Relaxed structures: R-3c CaCO3(10-14) on Pna21 ZnSiN2(010)

2 cells of CaCO3(10-14) on 3 of ZnSiN2(010), with [1-210] along [001]; the film is strained by +0.2% and −2.5% in the plane and +2.0% along its normal. The learned potential PET-MAD placed the film on the substrate, for up to three pairs of terminations. DFT then relaxed up to 6 Å on each side of the interface, with the rest of the substrate held and the rest of the film rigid, and the same atoms of each slab alone.

The strained slab of R-3c CaCO3(10-14) alone (24 C, 24 Ca and 72 O atoms), relaxed in r2SCAN+rVV10:
120
Lattice="5.0186 0 0 0 15.6866 0 0 0 30.24" pbc="T T F"
O 1.526 3.896 6.795
O 4.496 7.822 6.794
O 1.528 11.741 6.795
O 4.499 15.661 6.794
O 1.665 0.307 7.238
O 4.358 4.228 7.236
O 1.664 8.15 7.236
O 4.36 12.07 7.235
C 0.415 0.558 7.43
C 0.589 4.481 7.428
C 0.415 8.403 7.43
C 0.59 12.324 7.428
Ca 3.022 2.266 7.493
Ca 3.001 6.188 7.492
Ca 3.023 10.109 7.493
Ca 3.002 14.03 7.492
O 0.096 1.492 8.281
O 0.906 5.418 8.277
O 0.098 9.337 8.281
O 0.906 13.26 8.278
O 2.426 2.806 9.69
O 3.595 6.724 9.69
O 2.427 10.648 9.69
O 3.594 14.566 9.69
Ca 0.507 1.703 10.521
C 3.006 3.6 10.52
Ca 0.499 5.624 10.518
C 3.016 7.521 10.518
Ca 0.507 9.547 10.521
C 3.007 11.443 10.52
Ca 0.499 13.467 10.518
C 3.016 15.364 10.519
O 4.288 3.661 10.561
O 1.735 7.582 10.56
O 4.288 11.504 10.562
O 1.734 15.425 10.561
O 3.721 0.405 11.312
O 2.302 4.325 11.316
O 3.721 8.248 11.312
O 2.301 12.167 11.316
O 1.186 1.913 12.736
O 4.837 5.839 12.731
O 1.186 9.756 12.736
O 4.837 13.682 12.731
Ca 3.013 0.658 13.586
C 0.532 2.621 13.588
O 4.259 2.62 13.582
Ca 3.012 4.585 13.589
C 0.471 6.543 13.588
O 1.762 6.543 13.588
Ca 3.013 8.501 13.586
C 0.532 10.464 13.588
O 4.259 10.464 13.582
Ca 3.012 12.428 13.589
C 0.471 14.386 13.588
O 1.762 14.387 13.588
O 1.181 3.335 14.438
O 4.837 7.247 14.444
O 1.181 11.178 14.438
O 4.837 15.09 14.444
O 2.328 1.034 15.805
O 3.695 4.951 15.81
O 2.328 8.877 15.805
O 3.695 12.794 15.81
C 2.98 1.738 16.662
O 4.271 1.738 16.662
Ca 0.504 3.696 16.66
O 1.75 5.658 16.656
C 3.041 5.659 16.662
Ca 0.503 7.623 16.663
C 2.98 9.581 16.662
O 4.271 9.581 16.662
Ca 0.504 11.539 16.66
O 1.75 13.502 16.656
C 3.041 13.502 16.662
Ca 0.503 15.466 16.663
O 2.328 2.442 17.518
O 3.691 6.373 17.512
O 2.328 10.285 17.518
O 3.691 14.216 17.512
O 1.212 0.028 18.941
O 4.816 3.953 18.937
O 1.212 7.871 18.941
O 4.816 11.797 18.937
O 4.249 0.695 19.695
C 0.51 0.753 19.736
Ca 3.01 2.655 19.736
O 1.78 4.617 19.694
C 0.499 4.674 19.735
Ca 3.019 6.575 19.737
O 4.249 8.538 19.695
C 0.51 8.596 19.736
Ca 3.01 10.498 19.736
C 0.499 12.517 19.735
O 1.78 12.46 19.694
Ca 3.019 14.419 19.737
O 1.091 1.548 20.563
O 4.937 5.467 20.564
O 1.091 9.391 20.563
O 4.937 13.31 20.564
O 3.425 2.859 21.98
O 2.611 6.781 21.986
O 3.425 10.702 21.98
O 2.611 14.624 21.986
Ca 0.503 2.084 22.761
C 3.102 3.793 22.828
Ca 0.512 6.003 22.758
C 2.936 7.718 22.831
Ca 0.503 9.927 22.761
C 3.102 11.636 22.828
Ca 0.512 13.846 22.758
C 2.936 15.561 22.831
O 4.188 0.119 23.019
O 1.852 4.043 23.015
O 4.188 7.962 23.019
O 1.852 11.886 23.015
O 2.009 0.47 23.464
O 4.032 4.381 23.467
O 2.009 8.313 23.464
O 4.032 12.224 23.467

The interface (24 C, 24 Ca, 72 N, 72 O, 36 Si and 36 Zn atoms), relaxed in r2SCAN+rVV10:
264
Lattice="5.0186 0 0 0 15.6866 0 0 0 50.4" pbc="T T F"
N 3.021 2.119 7.269
N 3.021 7.348 7.269
N 3.021 12.576 7.269
Zn 4.898 2.077 7.562
Zn 4.898 7.306 7.562
Zn 4.898 12.535 7.562
N 0.799 0.33 7.668
N 0.799 5.558 7.668
N 0.799 10.787 7.668
Si 2.425 0.675 7.776
Si 2.425 5.904 7.776
Si 2.425 11.133 7.776
N 3.295 4.924 8.86
N 3.295 10.153 8.86
N 3.295 15.382 8.86
Zn 2.499 3.094 8.951
Si 0.018 4.845 9.024
Zn 2.499 8.323 8.951
Si 0.018 10.074 9.024
Zn 2.499 13.551 8.951
Si 0.018 15.302 9.024
N 0.479 3.181 9.199
N 0.479 8.41 9.199
N 0.479 13.639 9.199
N 0.472 0.561 10.44
N 0.472 5.79 10.44
N 0.472 11.019 10.44
Zn 2.509 0.447 10.64
Si 5.011 2.239 10.596
Zn 2.509 5.676 10.64
Si 5.011 7.468 10.596
Zn 2.509 10.905 10.64
Si 5.011 12.697 10.596
N 3.272 2.33 10.744
N 3.272 7.559 10.744
N 3.272 12.788 10.744
N 0.766 2.91 11.995
N 0.766 8.138 11.995
N 0.766 13.367 11.995
Si 2.505 2.994 12.149
Si 2.505 8.223 12.149
Si 2.505 13.451 12.149
Zn 0 4.793 12.156
Zn 0 10.021 12.156
Zn 0 15.25 12.156
N 2.985 4.665 12.32
N 2.985 9.894 12.32
N 2.985 15.123 12.32
N 2.985 2.051 13.545
N 2.985 7.28 13.545
N 2.985 12.509 13.545
Si 2.506 0.38 13.712
Zn 0 2.178 13.716
Si 2.506 5.609 13.712
Zn 0 7.407 13.716
Si 2.506 10.838 13.712
Zn 0 12.636 13.716
N 0.771 0.291 13.876
N 0.771 5.52 13.876
N 0.771 10.749 13.876
N 3.28 4.938 15.111
N 3.28 10.166 15.111
N 3.28 15.395 15.111
Zn 2.51 3.051 15.271
Si 5.015 4.849 15.274
Zn 2.51 8.28 15.271
Si 5.015 10.078 15.274
Zn 2.51 13.509 15.271
Si 5.015 15.307 15.274
N 0.476 3.178 15.442
N 0.476 8.407 15.442
N 0.476 13.636 15.442
N 0.476 0.563 16.667
N 0.476 5.792 16.667
N 0.476 11.021 16.667
Zn 2.51 0.436 16.839
Si 5.015 2.235 16.834
Zn 2.51 5.665 16.839
Si 5.015 7.463 16.834
Zn 2.51 10.894 16.839
Si 5.015 12.692 16.834
N 3.28 2.323 16.998
N 3.28 7.552 16.998
N 3.28 12.781 16.998
N 0.771 2.906 18.233
N 0.771 8.134 18.233
N 0.771 13.363 18.233
Si 2.506 2.994 18.397
Zn 0 4.792 18.393
Si 2.506 8.223 18.397
Zn 0 10.021 18.393
Si 2.506 13.452 18.397
Zn 0 15.25 18.393
N 2.985 4.665 18.564
N 2.985 9.894 18.564
N 2.985 15.123 18.564
N 2.967 2.057 19.799
N 2.988 7.271 19.781
N 3 12.504 19.788
Zn 4.997 2.182 19.943
Zn 0 7.394 19.946
Zn 0.01 12.639 19.947
Si 2.499 0.388 19.961
Si 2.493 5.595 19.972
Si 2.518 10.835 19.962
N 0.763 0.292 20.119
N 0.753 5.523 20.116
N 0.782 10.756 20.113
N 3.245 4.949 21.388
N 3.301 10.17 21.372
N 3.274 15.392 21.364
Zn 2.447 3.058 21.544
Si 4.984 4.85 21.514
Zn 2.53 8.262 21.454
Si 0.026 10.077 21.509
Zn 2.527 13.52 21.458
Si 5.015 15.326 21.528
N 0.396 3.165 21.635
N 0.501 8.409 21.65
N 0.494 13.64 21.652
N 0.461 0.588 22.928
N 0.484 5.817 22.894
N 0.554 11.021 22.898
Zn 2.491 0.491 23.127
Si 4.933 2.267 23.085
Si 0.054 7.475 23.067
Si 0.086 12.688 23.058
Zn 2.484 5.621 23.239
N 3.331 7.52 23.234
Zn 2.574 10.922 23.154
N 3.194 2.309 23.306
N 3.366 12.736 23.263
N 0.657 3.072 24.339
Si 2.479 8.536 24.271
Si 2.494 13.747 24.31
N 0.854 8.226 24.407
N 0.882 13.377 24.394
Zn 4.84 4.827 24.539
Si 2.299 3.12 24.585
Zn 0.072 10.054 24.617
Zn 0.048 15.184 24.612
N 3.119 15.178 24.814
N 2.937 4.64 24.917
N 3.175 9.883 24.945
O 2.337 2.279 26.17
O 4.979 6.08 26.432
O 0.887 10.877 26.359
O 0.581 15.033 26.717
O 0.133 2.126 26.905
C 1.35 1.994 27.092
Ca 3.639 7.912 27.133
Ca 3.368 11.543 27.146
Ca 3.384 0.041 27.156
Ca 3.589 4.14 27.21
C 0.981 5.739 27.16
O 2.048 6.411 27.209
C 0.927 13.901 27.248
C 0.903 10.034 27.33
O 2.179 13.583 27.258
O 1.998 9.576 27.813
O 0.065 13.16 27.841
O 0.865 4.662 27.857
O 4.807 9.697 27.874
O 1.885 1.548 28.16
O 4.394 7.319 29.237
O 4.242 15.587 29.389
O 3.08 3.996 29.498
O 2.927 11.679 29.464
Ca 0.982 8.922 30.117
Ca 1.001 12.878 30.128
O 2.3 14.799 30.132
Ca 1.071 1.078 30.244
Ca 1.079 5.014 30.189
C 3.643 6.828 30.172
O 2.375 7.012 30.164
C 3.589 14.818 30.182
O 4.901 3.029 30.319
C 3.622 3.119 30.268
C 3.529 10.874 30.265
O 4.809 10.923 30.374
O 2.897 2.352 30.999
O 2.868 10.013 30.958
O 4.212 14.069 31.018
O 4.21 6.142 31.088
O 0.325 0.782 32.399
O 1.692 4.708 32.404
O 0.325 8.625 32.399
O 1.692 12.551 32.404
C 0.977 0.078 33.256
O 2.268 0.078 33.256
Ca 3.518 2.036 33.257
C 1.038 4 33.256
O 4.765 4.001 33.25
Ca 3.519 5.963 33.254
C 0.977 7.921 33.256
O 2.268 7.921 33.256
Ca 3.518 9.88 33.257
C 1.038 11.844 33.256
O 4.765 11.844 33.25
Ca 3.519 13.806 33.254
O 1.687 3.286 34.106
O 0.325 7.217 34.112
O 1.687 11.13 34.106
O 0.325 15.061 34.112
O 4.201 1.67 35.478
O 2.834 5.587 35.473
O 4.201 9.514 35.478
O 2.834 13.431 35.473
O 2.256 0.963 36.324
C 3.547 0.962 36.33
Ca 1.01 2.925 36.328
C 3.486 4.883 36.33
O 4.777 4.883 36.33
Ca 1.009 6.842 36.331
O 2.256 8.806 36.324
C 3.547 8.806 36.33
Ca 1.01 10.768 36.328
C 3.486 12.727 36.33
O 4.777 12.726 36.33
Ca 1.009 14.685 36.331
O 4.196 0.248 37.18
O 2.834 4.179 37.186
O 4.196 8.092 37.18
O 2.834 12.023 37.186
O 0.303 2.668 38.605
O 1.718 6.594 38.609
O 0.303 10.511 38.605
O 1.718 14.437 38.609
Ca 3.525 0.046 39.405
C 1.005 1.947 39.403
O 2.285 2.004 39.361
Ca 3.516 3.967 39.404
C 1.016 5.868 39.404
O 4.755 5.926 39.363
Ca 3.525 7.889 39.405
C 1.005 9.79 39.403
O 2.285 9.847 39.361
Ca 3.516 11.81 39.404
C 1.016 13.712 39.404
O 4.755 13.769 39.363
O 0.424 1.154 40.232
O 1.597 5.074 40.231
O 0.424 8.997 40.232
O 1.597 12.917 40.231
O 3.931 3.762 41.648
O 3.931 11.606 41.648
O 3.116 7.683 41.654
O 3.116 15.527 41.654
Ca 1.018 0.618 42.426
Ca 1.009 4.537 42.429
Ca 1.018 8.461 42.426
Ca 1.009 12.381 42.429
C 3.608 2.828 42.496
C 3.442 6.747 42.499
C 3.608 10.671 42.496
C 3.442 14.59 42.499
O 2.358 2.578 42.683
O 4.693 6.502 42.686
O 2.358 10.422 42.683
O 4.693 14.345 42.686
O 4.537 2.24 43.135
O 2.515 6.151 43.132
O 4.537 10.084 43.135
O 2.515 13.995 43.132
